Relaxed structures: Cmc21 Rb2S3(010) on I-4 ZnGa2S4(100)

2 cells of Rb2S3(010) on 2 of ZnGa2S4(100), with [101] along [001]; the film is strained by −0.6% and −3.7% in the plane and +1.8% along its normal. The learned potential PET-MAD placed the film on the substrate, for up to three pairs of terminations. DFT then relaxed up to 6 Å on each side of the interface, with the rest of the substrate held and the rest of the film rigid, and the same atoms of each slab alone.

The interface (28 Ga, 32 Rb, 104 S and 14 Zn atoms), relaxed in r2SCAN+rVV10:
178
Lattice="0 10.3367 0 -10.5575 0 0 0 0 53.76" pbc="T T F"
S -9.185 1.212 6.539
S -3.906 1.212 6.539
S -6.634 3.956 6.651
S -1.355 3.956 6.651
Ga -7.953 2.518 7.779
Ga -2.674 2.518 7.779
Zn -10.253 0.399 8.262
Zn -4.974 0.399 8.262
Ga -5.607 4.748 8.374
Ga -0.328 4.748 8.374
S -6.607 6.545 9.292
S -1.328 6.545 9.292
S -9.174 8.983 9.335
S -3.896 8.983 9.335
S -6.657 1.396 9.399
S -1.378 1.396 9.399
S -9.187 3.785 9.383
S -3.908 3.785 9.383
Zn -7.941 5.214 10.717
Zn -2.662 5.214 10.717
Ga -10.542 7.769 10.691
Ga -5.263 7.769 10.691
Ga -7.892 10.332 10.682
Ga -2.613 10.332 10.682
S -9.246 1.339 11.956
S -3.967 1.339 11.956
S -6.547 3.832 11.995
S -1.269 3.832 11.995
S -6.651 8.981 12.028
S -1.372 8.981 12.028
S -9.227 6.544 12.091
S -3.949 6.544 12.091
Zn -5.279 0 13.334
Zn 0 0 13.334
Ga -7.918 2.584 13.334
Ga -2.639 2.584 13.334
Ga -5.279 5.168 13.334
Ga 0 5.168 13.334
S -6.616 6.524 14.594
S -1.337 6.524 14.594
S -9.178 8.981 14.636
S -3.899 8.981 14.636
S -6.581 1.356 14.713
S -1.302 1.356 14.713
S -9.298 3.813 14.671
S -4.019 3.813 14.671
Ga -7.918 0 15.973
Ga -2.639 0 15.973
Zn -7.918 5.168 15.973
Zn -2.639 5.168 15.973
Ga -5.279 7.753 15.973
Ga 0 7.753 15.973
S -9.255 1.356 17.233
S -3.976 1.356 17.233
S -6.538 3.813 17.276
S -1.26 3.813 17.276
S -6.659 8.981 17.31
S -1.38 8.981 17.31
S -9.221 6.524 17.353
S -3.942 6.524 17.353
Zn -5.279 0 18.613
Zn 0 0 18.613
Ga -7.918 2.584 18.613
Ga -2.639 2.584 18.613
Ga -5.279 5.168 18.613
Ga 0 5.168 18.613
S -6.601 6.54 19.868
S -1.327 6.535 19.875
S -9.19 8.967 19.906
S -3.905 8.976 19.912
S -6.594 1.335 19.993
S -1.309 1.34 19.994
S -9.29 3.833 19.955
S -4.01 3.833 19.955
Zn -7.89 5.208 21.243
Ga -7.957 10.321 21.248
Zn -2.635 5.224 21.258
Ga -5.272 7.755 21.266
Ga -0.007 7.764 21.263
Ga -2.658 10.319 21.259
S -9.197 1.392 22.532
S -3.874 1.405 22.547
S -6.651 3.783 22.579
S -1.416 3.805 22.636
S -6.675 8.968 22.598
S -1.375 8.981 22.618
S -9.212 6.56 22.668
S -3.953 6.556 22.687
Ga -4.812 4.609 23.539
Ga -10.171 4.7 23.489
Zn -5.56 0.383 23.593
Zn -0.304 0.408 23.698
Ga -7.878 2.511 24.112
Ga -2.633 2.498 24.252
S -6.673 1.137 25.341
S -9.174 3.949 25.281
S -3.986 3.861 25.432
S -1.386 1.155 25.458
Rb -0.926 3.756 27.884
Rb -6.334 9.208 27.887
Rb -2.102 8.055 28.029
Rb -7.348 2.916 28.086
S -6.483 6.015 28.631
S -9.491 8.776 28.634
S -4.145 3.638 28.684
S -1.329 0.728 28.957
S -9.85 0.416 29.145
S -4.492 5.633 29.055
S -9.833 5.633 30.12
S -4.55 0.475 30.163
S -1.304 5.973 30.512
S -6.574 0.838 30.574
S -9.439 3.632 30.594
S -4.199 8.788 30.556
Rb -2.163 2.833 31.235
Rb -7.464 7.958 31.166
Rb -6.169 4.058 31.454
Rb -0.902 9.127 31.538
Rb -8.851 1.424 33.061
Rb -3.572 6.592 33.061
Rb -4.805 0.231 33.377
Rb -10.083 5.399 33.377
S -1.574 1.032 33.983
S -3.92 3.411 33.98
S -6.853 6.2 33.983
S -9.199 8.579 33.98
S -1.915 3.039 34.423
S -7.194 8.207 34.423
S -7.197 3.039 35.416
S -1.918 8.208 35.416
S -6.853 1.035 35.856
S -9.201 3.413 35.856
S -1.575 6.203 35.856
S -3.922 8.581 35.856
Rb -10.083 0.23 36.462
Rb -4.804 5.399 36.462
Rb -3.571 1.426 36.775
Rb -8.85 6.595 36.775
Rb -0.933 4.008 38.338
Rb -6.211 9.177 38.338
Rb -7.444 2.815 38.653
Rb -2.165 7.984 38.653
S -1.28 0.827 39.257
S -4.213 3.616 39.26
S -6.559 5.995 39.257
S -9.492 8.785 39.26
S -9.833 0.455 39.7
S -4.554 5.623 39.7
S -4.558 0.455 40.693
S -9.836 5.624 40.693
S -6.561 0.829 41.133
S -9.493 3.619 41.133
S -1.283 5.997 41.133
S -4.214 8.787 41.133
Rb -2.165 2.814 41.739
Rb -7.444 7.983 41.739
Rb -6.21 4.01 42.052
Rb -0.931 9.179 42.052
Rb -8.808 1.459 43.638
Rb -3.53 6.627 43.638
Rb -4.83 0.186 43.913
Rb -10.109 5.355 43.913
S -3.951 3.407 44.545
S -9.23 8.575 44.545
S -1.551 1.041 44.553
S -6.83 6.21 44.553
S -1.935 3.052 44.99
S -7.214 8.22 44.99
S -7.203 3.038 46.047
S -1.924 8.207 46.047
S -6.835 1.031 46.465
S -9.214 3.404 46.459
S -1.556 6.199 46.465
S -3.936 8.572 46.459
Rb -10.001 0.297 46.985
Rb -4.723 5.466 46.985
Rb -3.673 1.35 47.167
Rb -8.952 6.518 47.167

The strained slab of Cmc21 Rb2S3(010) alone (32 Rb and 48 S atoms), relaxed in r2SCAN+rVV10:
80
Lattice="0 10.3367 0 -10.5575 0 0 0 0 33.6" pbc="T T F"
Rb -1.053 3.917 7.219
Rb -6.33 9.083 7.22
Rb -7.377 2.854 7.375
Rb -2.098 8.024 7.375
S -1.304 0.788 7.888
S -4.213 3.583 7.896
S -6.584 5.955 7.89
S -9.491 8.752 7.896
S -9.84 0.437 8.297
S -4.563 5.604 8.298
S -4.574 0.458 9.387
S -9.853 5.627 9.387
S -6.597 0.796 9.825
S -9.48 3.609 9.809
S -1.319 5.966 9.825
S -4.2 8.777 9.81
Rb -2.195 2.741 10.434
Rb -7.474 7.91 10.434
Rb -6.163 4.031 10.688
Rb -0.882 9.2 10.687
Rb -8.857 1.401 12.304
Rb -3.578 6.569 12.304
Rb -4.811 0.207 12.62
Rb -10.09 5.376 12.62
S -1.58 1.009 13.226
S -3.926 3.387 13.224
S -6.859 6.177 13.226
S -9.205 8.556 13.224
S -1.921 3.015 13.667
S -7.2 8.184 13.667
S -7.203 3.016 14.66
S -1.925 8.184 14.66
S -6.86 1.011 15.1
S -9.207 3.389 15.1
S -1.581 6.179 15.1
S -3.929 8.558 15.1
Rb -10.089 0.207 15.706
Rb -4.811 5.375 15.706
Rb -3.577 1.403 16.018
Rb -8.856 6.571 16.018
Rb -0.939 3.985 17.581
Rb -6.218 9.153 17.581
Rb -7.45 2.792 17.897
Rb -2.172 7.96 17.897
S -1.287 0.803 18.501
S -4.22 3.593 18.503
S -6.566 5.971 18.501
S -9.498 8.761 18.503
S -9.839 0.431 18.943
S -4.561 5.6 18.943
S -4.564 0.432 19.936
S -9.843 5.6 19.936
S -6.568 0.805 20.377
S -9.499 3.595 20.377
S -1.289 5.973 20.377
S -4.22 8.764 20.377
Rb -2.171 2.791 20.983
Rb -7.45 7.959 20.983
Rb -6.217 3.987 21.295
Rb -0.938 9.155 21.295
Rb -8.815 1.435 22.882
Rb -3.536 6.603 22.882
Rb -4.836 0.163 23.156
Rb -10.115 5.331 23.156
S -1.558 1.018 23.797
S -3.958 3.384 23.788
S -6.836 6.186 23.797
S -9.237 8.552 23.788
S -1.941 3.028 24.233
S -7.22 8.197 24.233
S -7.209 3.015 25.291
S -1.93 8.183 25.291
S -6.841 1.007 25.709
S -9.221 3.38 25.703
S -1.562 6.176 25.709
S -3.942 8.549 25.703
Rb -10.008 0.274 26.229
Rb -4.729 5.442 26.229
Rb -3.679 1.326 26.41
Rb -8.958 6.494 26.41

The interface (28 Ga, 32 Rb, 104 S and 14 Zn atoms), relaxed in r2SCAN+rVV10:
178
Lattice="0 10.3367 0 -10.5575 0 0 0 0 53.76" pbc="T T F"
S -9.185 1.212 6.623
S -3.906 1.212 6.623
S -6.634 3.956 6.735
S -1.355 3.956 6.735
Ga -7.953 2.518 7.863
Ga -2.674 2.518 7.863
Zn -10.253 0.399 8.346
Zn -4.974 0.399 8.346
Ga -5.607 4.748 8.458
Ga -0.328 4.748 8.458
S -6.607 6.545 9.376
S -1.328 6.545 9.376
S -9.174 8.983 9.419
S -3.896 8.983 9.419
S -6.657 1.396 9.482
S -1.378 1.396 9.482
S -9.187 3.785 9.467
S -3.908 3.785 9.467
Zn -7.941 5.214 10.801
Zn -2.662 5.214 10.801
Ga -10.542 7.769 10.775
Ga -5.263 7.769 10.775
Ga -7.892 10.332 10.766
Ga -2.613 10.332 10.766
S -9.246 1.339 12.039
S -3.967 1.339 12.039
S -6.547 3.832 12.078
S -1.269 3.832 12.078
S -6.651 8.981 12.112
S -1.372 8.981 12.112
S -9.227 6.544 12.174
S -3.949 6.544 12.174
Zn -5.279 0 13.418
Zn 0 0 13.418
Ga -7.918 2.584 13.418
Ga -2.639 2.584 13.418
Ga -5.279 5.168 13.418
Ga 0 5.168 13.418
S -6.616 6.524 14.677
S -1.337 6.524 14.677
S -9.178 8.981 14.72
S -3.899 8.981 14.72
S -6.581 1.356 14.797
S -1.302 1.356 14.797
S -9.298 3.813 14.754
S -4.019 3.813 14.754
Ga -7.918 0 16.057
Ga -2.639 0 16.057
Zn -7.918 5.168 16.057
Zn -2.639 5.168 16.057
Ga -5.279 7.753 16.057
Ga 0 7.753 16.057
S -9.255 1.356 17.317
S -3.976 1.356 17.317
S -6.538 3.813 17.359
S -1.26 3.813 17.359
S -9.221 6.524 17.437
S -3.942 6.524 17.437
S -6.659 8.981 17.394
S -1.38 8.981 17.394
Zn -5.279 0 18.696
Zn 0 0 18.696
Ga -7.918 2.584 18.696
Ga -2.639 2.584 18.696
Ga -5.279 5.168 18.696
Ga 0 5.168 18.696
S -6.615 6.544 19.92
S -1.347 6.516 19.944
S -9.329 3.79 20.02
S -9.188 8.964 19.969
S -3.913 8.996 20.015
S -6.608 1.324 20.077
S -1.319 1.353 20.085
S -3.996 3.834 20.053
Zn -7.956 5.195 21.241
Ga -5.312 7.772 21.326
Ga -0.011 7.757 21.313
Ga -7.991 10.329 21.348
Ga -2.647 -0.001 21.362
Zn -2.567 5.17 21.374
S -6.715 3.702 22.514
S -9.422 1.258 22.554
S -9.151 6.575 22.634
S -4.017 6.498 22.748
S -1.448 8.9 22.652
S -6.646 9.012 22.692
S -3.801 1.397 22.759
S -1.265 3.961 22.862
Ga -5.038 4.668 23.537
Zn -5.582 0.446 23.754
Ga -8.159 2.537 23.988
Ga -10.377 5.272 24.05
Zn -0.077 10.198 24.071
Ga -2.429 2.533 24.31
S -7.047 1.125 25.277
S -4.048 3.883 25.32
S -9.095 4.033 25.369
S -9.667 8.468 25.395
S -1.136 1.237 25.52
S -0.65 7.056 25.492
S -4.588 1.218 27.115
S -0.534 6.208 27.338
Rb -6.833 3.524 27.667
Rb -8.865 0.224 27.805
Rb -2.185 9.302 27.752
S -5.386 9.812 27.973
S -3.065 2.072 28.244
Rb -3.49 5.33 28.284
Rb -0.802 2.738 30.116
Rb -6.074 7.859 30.225
Rb -10.161 6.683 30.344
Rb -5.016 1.422 30.486
S -8.187 2.261 30.702
S -5.783 4.641 30.781
S -0.4 9.818 30.79
S -2.8 7.419 30.918
S -7.812 4.27 31.142
S -2.412 9.449 31.236
S -2.546 4.297 32.397
S -7.823 9.469 32.395
S -2.877 2.28 32.828
S -0.53 4.658 32.828
S -8.156 7.448 32.828
S -5.809 9.826 32.828
Rb -10.205 1.476 33.434
Rb -4.927 6.644 33.434
Rb -6.16 2.672 33.746
Rb -0.881 7.84 33.746
Rb -3.519 0.085 35.309
Rb -8.798 5.254 35.309
Rb -2.287 4.061 35.625
Rb -7.565 9.229 35.625
S -8.45 2.072 36.228
S -5.518 4.862 36.231
S -3.172 7.24 36.228
S -0.239 10.03 36.231
S -10.455 1.7 36.671
S -5.176 6.869 36.671
S -5.173 1.701 37.664
S -10.452 6.869 37.664
S -3.169 2.074 38.104
S -0.238 4.864 38.105
S -8.448 7.242 38.104
S -5.517 10.033 38.105
Rb -7.566 4.06 38.71
Rb -2.287 9.228 38.71
Rb -8.799 0.087 39.023
Rb -3.521 5.256 39.023
Rb -0.88 2.669 40.586
Rb -6.159 7.838 40.586
Rb -4.926 1.476 40.901
Rb -10.205 6.645 40.901
S -8.157 2.277 41.508
S -5.811 4.656 41.505
S -2.878 7.446 41.508
S -0.532 9.824 41.505
S -7.816 4.284 41.948
S -2.537 9.453 41.948
S -2.476 4.258 43.053
S -7.754 9.427 43.053
S -2.874 2.256 43.49
S -0.465 4.621 43.493
S -8.153 7.425 43.49
S -5.743 9.789 43.493
Rb -10.169 1.426 43.977
Rb -4.891 6.594 43.977
Rb -6.149 2.663 44.185
Rb -0.87 7.831 44.185
Rb -8.638 5.118 45.839
Rb -3.359 10.286 45.839
Rb -2.29 4.029 46.358
Rb -7.569 9.197 46.358
S -8.331 2.013 46.672
S -5.487 4.78 46.67
S -3.052 7.182 46.672
S -0.208 9.948 46.67
S -10.281 1.556 47.215
S -5.002 6.724 47.215

The strained slab of Cmc21 Rb2S3(010) alone (32 Rb and 48 S atoms), relaxed in r2SCAN+rVV10:
80
Lattice="0 10.3367 0 -10.5575 0 0 0 0 33.6" pbc="T T F"
S -5.016 1.589 6.743
S -10.295 6.757 6.743
S -0.287 4.835 7.341
S -5.566 10.003 7.341
S -3.076 2.042 7.365
S -8.355 7.211 7.365
Rb -7.651 4.06 7.586
Rb -2.372 9.228 7.586
Rb -3.458 5.161 8.058
Rb -8.737 10.33 8.058
Rb -0.93 2.71 9.764
Rb -6.209 7.878 9.764
Rb -4.961 1.482 9.98
Rb -10.24 6.651 9.98
S -8.214 2.291 10.488
S -5.818 4.657 10.487
S -2.936 7.459 10.488
S -0.539 9.826 10.487
S -7.83 4.298 10.919
S -2.552 9.467 10.919
S -2.599 4.324 12.027
S -7.878 9.492 12.027
S -2.934 2.308 12.457
S -0.587 4.686 12.457
S -8.213 7.476 12.457
S -5.866 9.854 12.457
Rb -10.262 1.504 13.063
Rb -4.984 6.672 13.063
Rb -6.217 2.7 13.376
Rb -0.938 7.868 13.376
Rb -3.577 0.113 14.938
Rb -8.855 5.282 14.938
Rb -2.344 4.088 15.254
Rb -7.623 9.257 15.254
S -8.508 2.1 15.858
S -5.575 4.89 15.86
S -3.229 7.268 15.858
S -0.296 10.058 15.86
S -10.512 1.728 16.3
S -5.234 6.896 16.3
S -5.23 1.729 17.294
S -10.509 6.897 17.294
S -3.227 2.102 17.734
S -0.295 4.892 17.734
S -8.505 7.27 17.734
S -5.574 10.06 17.734
Rb -7.623 4.088 18.34
Rb -2.344 9.256 18.34
Rb -8.857 0.115 18.652
Rb -3.578 5.284 18.652
Rb -0.937 2.697 20.215
Rb -6.216 7.866 20.215
Rb -4.983 1.504 20.531
Rb -10.262 6.673 20.531
S -8.214 2.305 21.137
S -5.868 4.684 21.135
S -2.935 7.474 21.137
S -0.589 9.852 21.135
S -7.873 4.312 21.577
S -2.594 9.481 21.577
S -2.533 4.286 22.682
S -7.811 9.454 22.682
S -2.931 2.284 23.119
S -0.522 4.649 23.122
S -8.21 7.452 23.119
S -5.801 9.817 23.122
Rb -10.226 1.454 23.607
Rb -4.948 6.622 23.607
Rb -6.206 2.691 23.814
Rb -0.927 7.859 23.814
Rb -8.695 5.146 25.468
Rb -3.416 10.314 25.468
Rb -2.348 4.057 25.987
Rb -7.626 9.226 25.987
S -8.388 2.041 26.302
S -5.544 4.808 26.299
S -3.109 7.21 26.302
S -0.265 9.976 26.299
S -10.338 1.584 26.845
S -5.059 6.753 26.845
